Relaxed structures from a DFT study of interstitial H in amorphous In-Ga-Zn oxide (In:Ga:Zn = 1:3:2)

They can include metastable forms and reference structures, such as a clean host or a free molecule. Learned potentials proposed many of the starting structures, and made any amorphous part.

A periodic cell (Ga36HIn12O96Zn24, charge -1), relaxed in r2SCAN:
169
Lattice="12.8426 0 0 0 12.8426 0 0 0 12.8426" pbc="T T T"
Zn 12.768 7.291 0.133
In 1.905 2.863 0.231
O 7.269 1.251 0.346
Zn 9.866 7.892 0.326
Ga 10.116 12.042 0.343
Ga 6.052 2.645 0.399
O 4.013 8.412 0.394
In 9.021 2.574 0.499
O 10.341 4.158 0.548
In 3.409 6.287 0.475
O 6.338 9.735 0.464
O 7.326 3.973 0.626
O 0.846 11.95 0.723
O 4.446 2.543 1.182
O 11.201 6.822 1.184
O 1.496 6.888 1.205
Ga 7.121 12.433 1.166
O 0.091 4.344 1.261
In 7.259 5.948 1.384
O 9.674 9.489 1.35
In 4.456 10.295 1.392
H 12.542 3.557 1.68
O 5.356 12.293 1.687
Zn 7.748 9.473 1.829
Ga 10.587 5.292 2.029
O 10.827 11.992 2.02
Zn 4.085 0.899 2.222
O 4.012 5.536 2.337
Zn 1.361 8.462 2.291
O 12.743 9.821 2.331
O 6.941 7.739 2.362
O 9.241 1.732 2.494
Zn 1.27 1.958 2.549
Ga 10.949 10.106 2.503
Ga 1.146 11.341 2.516
O 2.575 10.047 2.564
O 7.762 11.468 2.634
O 2.292 0.196 2.664
O 8.855 5.505 2.696
Zn 4.689 3.737 2.8
Zn 0.68 5.356 2.837
Ga 10.79 0.767 3.013
O 12.193 1.88 2.99
O 6.456 2.587 3.293
O 5.218 9.789 3.383
O 11.579 4.955 3.593
Zn 6.017 11.545 3.691
O 3.755 2.361 3.814
O 1.23 3.658 3.831
O 1.57 6.871 3.782
Ga 8.183 2.312 3.907
Ga 3.341 6.236 3.892
Zn 6.04 7.732 4.038
O 10.129 10.029 4.145
Zn 8.94 11.613 4.263
O 0.772 11.814 4.285
O 4.471 12.614 4.327
O 6.363 5.581 4.363
Zn 12.239 3.194 4.459
Ga 8.195 5.316 4.455
Ga 2.492 12.815 4.537
O 10.188 0.197 4.626
In 3.558 9.718 4.639
In 5.446 1.531 4.873
O 8.926 3.678 4.898
O 3.693 4.776 4.915
O 4.123 7.607 4.871
O 11.881 7.7 4.957
Ga 2.567 3.242 5.087
Zn 11.044 5.96 5.19
Ga 0.83 7.703 5.3
O 7.286 11.55 5.316
O 1.663 9.315 5.376
O 1.991 1.422 5.511
O 7.554 1.501 5.541
O 9.193 6.43 5.544
Ga 10.892 9.144 5.532
O 7.1 8.415 5.57
Ga 5.406 4.76 5.82
Ga 0.805 10.988 6.02
O 2.671 11.602 6.001
Ga 6.688 10.053 6.21
Zn 11.117 0.266 6.304
O 11.98 2.281 6.299
O 4.994 2.951 6.339
O 4.869 10.183 6.316
O 12.131 10.017 6.513
Ga 8.397 7.648 6.637
Zn 8.075 3.135 6.727
O 11.956 5.133 6.687
O 1.511 6.767 6.705
O 1.831 3.519 6.849
Zn 3.451 7.123 6.786
O 7.027 4.754 6.865
O 9.71 8.914 6.946
O 5.38 0.321 7.013
Ga 0.945 1.753 6.995
Ga 4.205 11.766 7.004
O 0.059 12.592 6.954
In 7.642 0.015 7.112
O 4.508 5.583 7.267
O 9.635 12.402 7.366
Ga 11.296 3.595 7.456
Ga 0.473 5.717 7.845
O 7.423 10.569 7.836
Ga 5.33 1.994 7.89
O 9.541 3.48 7.985
Zn 9.687 10.61 8.001
Zn 3.177 4.242 8.11
Zn 12.508 9.041 8.202
O 7.122 1.868 8.339
O 7.538 7.449 8.283
O 1.189 10.275 8.309
O 3.708 8.21 8.359
In 6.279 5.754 8.499
O 12.362 7.174 8.748
O 3.738 11.428 8.728
O 1.125 1.334 8.806
Ga 2.845 9.794 8.825
O 4.087 2.708 9.02
O 12.178 3.805 9.026
In 0.131 12.149 9.05
O 1.774 5.232 9.091
O 11.414 10.431 9.199
In 7.042 9.171 9.378
Ga 9.115 4.034 9.677
O 11.575 0.904 9.837
Ga 0.005 2.336 9.893
O 4.724 5.723 9.886
O 7.491 4.949 10.08
Ga 4.12 7.506 10.062
O 8.536 0.092 10.212
O 8.878 9.969 10.233
Zn 7.119 1.526 10.325
O 10.06 5.516 10.319
Ga 11.52 6.624 10.269
O 5.359 0.535 10.421
O 3.482 9.532 10.543
O 6.394 10.753 10.564
Ga 10.022 1.063 10.733
Ga 4.222 1.944 10.702
O 5.866 8.011 10.678
Ga 10.633 9.746 10.705
In 4.519 11.471 10.704
O 9.001 2.644 10.885
Ga 1.731 5.504 10.883
Ga 7.979 11.42 11.034
O 0.981 11.799 10.977
Zn 8.471 6.284 11.115
O 2.711 7.066 11.231
Zn 5.71 4.908 11.323
O 10.815 8.034 11.285
O 5.637 2.97 11.423
O 12.793 5.914 11.45
O 0.305 2.981 11.557
O 2.76 1.369 11.658
Zn 2.48 8.924 12.06
O 11.122 10.952 12.05
O 2.707 4.582 12.164
Zn 11.944 4.255 12.331
O 0.608 9.063 12.329
Ga 0.107 10.793 12.314
Ga 2.108 12.599 12.284
O 10.264 0.936 12.584
O 8.093 7.231 12.638
Ga 5.876 8.123 12.56
O 3.517 11.447 12.552
O 5.569 6.212 12.82
O 8.353 11.617 12.815

A periodic cell (Ga36HIn12O96Zn24, charge -1), relaxed in HSE06:
169
Lattice="12.8426 0 0 0 12.8426 0 0 0 12.8426" pbc="T T T"
Zn 12.776 7.288 0.139
In 1.913 2.864 0.224
Zn 9.884 7.887 0.334
Ga 10.112 12.049 0.338
O 7.281 1.256 0.373
Ga 6.062 2.642 0.398
O 4.014 8.416 0.375
In 9.022 2.577 0.518
In 3.413 6.29 0.472
O 6.339 9.715 0.462
O 7.329 3.973 0.634
O 10.344 4.144 0.562
O 0.867 11.957 0.709
O 4.464 2.523 1.185
O 11.211 6.813 1.196
O 1.539 6.962 1.161
Ga 7.126 12.432 1.171
O 0.051 4.396 1.308
In 7.287 5.956 1.362
O 9.682 9.484 1.357
In 4.465 10.294 1.372
H 12.547 3.579 1.697
O 5.362 12.277 1.67
Zn 7.751 9.458 1.822
Ga 10.602 5.282 2.04
O 10.815 11.999 2.014
Zn 4.095 0.882 2.218
O 3.994 5.532 2.33
Zn 1.372 8.495 2.27
O 12.748 9.846 2.326
O 6.952 7.72 2.365
O 9.236 1.74 2.507
Zn 1.262 1.963 2.54
O 2.59 10.07 2.544
Ga 10.954 10.118 2.497
Ga 1.161 11.356 2.504
O 7.76 11.47 2.635
O 2.294 0.203 2.663
O 8.86 5.507 2.692
Zn 4.655 3.726 2.784
Zn 0.642 5.32 2.928
Ga 10.778 0.765 3.015
O 12.184 1.868 2.995
O 6.44 2.59 3.294
O 5.207 9.792 3.364
O 11.549 4.938 3.639
Zn 6.015 11.536 3.687
O 3.738 2.365 3.823
O 1.562 6.857 3.768
Ga 8.161 2.321 3.899
O 1.213 3.637 3.87
Ga 3.335 6.229 3.885
Zn 6.051 7.71 4.041
O 10.152 10.028 4.143
Zn 8.944 11.599 4.259
O 0.783 11.826 4.271
O 4.481 12.639 4.303
Ga 8.195 5.326 4.444
O 6.365 5.59 4.39
Zn 12.224 3.157 4.475
Ga 2.499 12.826 4.53
O 10.193 0.184 4.625
In 3.565 9.715 4.617
In 5.436 1.548 4.862
O 8.896 3.682 4.888
O 3.684 4.778 4.918
O 4.113 7.607 4.851
O 11.884 7.686 4.982
Ga 2.568 3.233 5.102
Zn 11.043 5.95 5.244
Ga 0.838 7.722 5.274
O 1.668 9.329 5.324
O 7.288 11.539 5.316
O 1.995 1.409 5.528
O 7.538 1.501 5.525
Ga 10.902 9.142 5.53
O 9.183 6.421 5.561
O 7.105 8.418 5.568
Ga 5.396 4.759 5.827
Ga 0.807 11.003 5.99
O 2.678 11.6 5.981
Ga 6.684 10.048 6.209
Zn 11.107 0.263 6.313
O 11.984 2.287 6.331
O 4.986 2.946 6.332
O 4.867 10.186 6.288
O 12.161 10.001 6.493
Ga 8.399 7.657 6.637
Zn 8.077 3.143 6.718
O 1.521 6.81 6.693
O 11.968 5.141 6.757
Zn 3.472 7.134 6.778
O 1.847 3.494 6.859
O 7.001 4.734 6.88
O 9.713 8.921 6.934
O 5.37 0.313 7.003
Ga 0.948 1.748 7.005
Ga 4.202 11.757 6.994
O 0.051 12.578 6.956
In 7.63 0.02 7.076
O 4.504 5.583 7.273
O 9.606 12.402 7.357
Ga 11.314 3.592 7.502
Ga 0.485 5.805 7.844
O 7.41 10.549 7.835
Ga 5.324 1.984 7.875
O 9.538 3.504 7.966
Zn 9.663 10.615 8.009
Zn 3.169 4.237 8.118
Zn 12.51 9.071 8.206
O 7.113 1.842 8.316
O 7.526 7.455 8.275
O 1.196 10.284 8.332
O 3.707 8.219 8.357
In 6.289 5.751 8.495
O 3.758 11.415 8.719
O 1.1 1.32 8.812
O 12.373 7.208 8.771
Ga 2.848 9.797 8.833
O 4.099 2.697 9.021
In 0.132 12.139 9.046
O 12.078 3.728 9.123
O 1.732 5.216 9.089
O 11.403 10.437 9.198
In 7.049 9.17 9.379
Ga 9.14 4.04 9.667
O 11.58 0.845 9.882
Ga 12.828 2.288 9.935
O 4.746 5.735 9.876
Ga 4.13 7.511 10.049
O 7.503 4.949 10.068
O 8.54 0.084 10.233
O 8.879 9.97 10.233
Zn 7.129 1.51 10.293
O 10.058 5.545 10.286
Ga 11.521 6.638 10.278
O 5.364 0.529 10.428
O 3.485 9.535 10.543
O 6.399 10.748 10.559
Ga 10.018 1.062 10.743
Ga 4.235 1.938 10.703
O 5.869 8.022 10.671
Ga 10.634 9.757 10.708
In 4.533 11.465 10.691
O 9.011 2.644 10.861
Ga 1.723 5.516 10.879
Ga 7.978 11.412 11.04
O 0.984 11.806 10.971
Zn 8.475 6.287 11.095
O 2.72 7.063 11.201
Zn 5.722 4.909 11.313
O 10.818 8.048 11.284
O 5.63 2.972 11.433
O 12.788 5.915 11.449
O 0.3 2.946 11.591
O 2.771 1.372 11.658
Zn 2.466 8.9 12.043
O 11.123 10.962 12.051
O 2.686 4.6 12.166
O 0.597 9.081 12.315
Ga 0.11 10.81 12.308
Ga 2.122 12.597 12.264
Zn 11.96 4.248 12.351
Ga 5.852 8.123 12.55
O 3.54 11.464 12.529
O 10.244 0.944 12.592
O 8.124 7.207 12.638
O 5.572 6.218 12.817
O 8.351 11.618 12.816

A periodic cell (Ga36In12O96Zn24), relaxed in r2SCAN:
168
Lattice="12.8426 0 0 0 12.8426 0 0 0 12.8426" pbc="T T T"
O 8.349 11.642 0.027
In 2.364 2.976 0.063
Zn 12.737 7.252 0.071
Zn 9.87 7.833 0.32
O 7.206 1.278 0.364
O 4.007 8.432 0.395
O 6.333 9.745 0.441
Ga 10.124 12.037 0.365
In 9.018 2.558 0.519
Ga 5.996 2.672 0.465
In 3.393 6.371 0.492
O 7.331 3.955 0.686
O 10.572 3.962 0.725
O 0.825 11.96 0.713
O 4.286 2.611 1.187
O 11.204 6.748 1.179
O 1.416 6.75 1.218
Ga 7.095 12.462 1.187
O 9.652 9.438 1.34
O 0.908 3.652 1.363
In 7.234 5.955 1.387
In 4.455 10.302 1.39
O 5.307 12.322 1.632
Zn 7.735 9.472 1.811
O 10.812 11.964 2.05
Ga 10.571 5.268 2.072
Zn 1.299 8.421 2.24
Zn 4.063 0.904 2.29
O 3.975 5.558 2.337
O 12.701 9.797 2.35
O 6.912 7.746 2.36
O 9.152 1.641 2.49
O 2.531 10.077 2.518
Ga 10.903 10.067 2.504
Ga 1.068 11.317 2.484
O 2.147 0.481 2.587
O 7.701 11.457 2.646
Zn 1.05 2.132 2.712
Zn 0.774 5.211 2.728
O 8.843 5.494 2.686
Zn 4.682 3.808 2.897
Ga 10.702 0.721 3.082
O 12.066 1.844 3.218
O 6.376 2.551 3.217
O 5.176 9.801 3.378
O 11.661 4.966 3.552
O 1.558 6.88 3.747
Zn 5.974 11.545 3.701
O 3.73 2.419 3.849
Ga 8.105 2.299 3.865
Ga 3.315 6.266 3.899
O 1.173 3.696 4.026
Zn 6.017 7.752 4.034
O 10.082 9.971 4.142
O 0.767 11.852 4.231
O 4.38 12.656 4.181
O 6.351 5.546 4.327
Zn 8.889 11.543 4.265
Ga 8.186 5.307 4.448
Ga 2.41 0.041 4.471
Zn 12.166 3.233 4.582
In 3.51 9.75 4.623
O 10.11 0.123 4.684
O 8.896 3.647 4.848
In 5.386 1.528 4.878
O 3.69 4.807 4.919
O 4.111 7.638 4.864
O 11.869 7.671 4.976
Ga 2.576 3.265 5.175
Zn 11.078 5.921 5.205
Ga 0.824 7.702 5.255
O 1.608 9.337 5.326
O 7.232 11.521 5.32
O 7.491 1.502 5.498
O 9.208 6.399 5.532
Ga 10.881 9.116 5.529
O 2.032 1.422 5.58
O 7.076 8.384 5.588
Ga 5.408 4.771 5.817
O 2.654 11.604 5.922
Ga 0.778 10.995 5.99
Ga 6.654 10.02 6.238
Zn 11.106 0.281 6.321
O 4.976 2.97 6.341
O 4.838 10.201 6.311
O 11.976 2.267 6.407
O 12.103 10.021 6.511
Ga 8.399 7.613 6.632
Zn 8.095 3.134 6.7
O 11.955 5.094 6.75
O 1.514 6.803 6.683
O 7.033 4.745 6.845
Zn 3.465 7.139 6.769
O 5.328 0.331 6.939
O 1.855 3.51 6.931
O 9.71 8.879 6.946
O 0.057 12.574 6.946
Ga 0.96 1.749 7.044
Ga 4.147 11.781 6.986
In 7.644 12.838 7.054
O 4.518 5.597 7.258
O 9.629 12.413 7.395
Ga 11.307 3.573 7.581
Ga 0.488 5.78 7.83
O 7.456 10.534 7.834
Ga 5.332 1.982 7.863
Zn 9.723 10.601 7.94
O 9.52 3.465 8.002
Zn 3.206 4.274 8.156
Zn 12.477 9.004 8.206
O 7.125 1.8 8.301
O 7.554 7.41 8.286
O 3.701 8.239 8.325
O 1.159 10.25 8.316
In 6.282 5.732 8.499
O 3.688 11.479 8.719
O 1.141 1.285 8.841
O 12.361 7.139 8.814
Ga 2.835 9.812 8.796
O 4.11 2.683 9.029
In 0.119 12.108 9.043
O 1.753 5.236 9.078
O 12.092 3.727 9.206
O 11.366 10.379 9.209
In 7.083 9.136 9.378
Ga 9.082 4.008 9.702
O 4.671 5.76 9.831
O 11.619 0.84 9.906
Ga 0.042 2.273 9.969
Ga 4.113 7.555 10.037
O 7.428 4.882 10.083
O 8.619 12.809 10.245
Zn 7.226 1.383 10.251
O 9.97 5.541 10.292
Ga 11.538 6.477 10.335
O 5.44 0.511 10.413
O 8.854 9.803 10.409
O 3.527 9.543 10.495
O 6.422 10.744 10.525
Ga 4.301 1.897 10.681
O 5.875 7.993 10.672
Ga 10.641 9.658 10.731
In 4.558 11.452 10.674
Ga 10.048 1.013 10.76
Ga 1.741 5.598 10.849
O 8.965 2.572 10.879
O 0.98 11.737 10.974
Zn 8.354 6.272 11.075
Ga 8.008 11.323 11.105
O 2.678 7.166 11.204
Zn 5.496 4.928 11.329
O 10.963 7.975 11.361
O 5.492 3.025 11.538
O 12.829 5.777 11.509
O 0.554 2.774 11.642
O 2.916 1.272 11.792
O 2.925 4.714 12.005
Zn 2.515 9.034 12.038
O 11.105 10.92 12.063
Ga 0.08 10.764 12.329
Ga 2.108 12.512 12.265
O 0.669 9.066 12.471
O 3.499 11.348 12.505
O 10.281 0.935 12.614
O 8.082 7.208 12.634
Ga 5.89 8.123 12.552
Zn 12.286 3.803 12.783
O 5.548 6.227 12.83
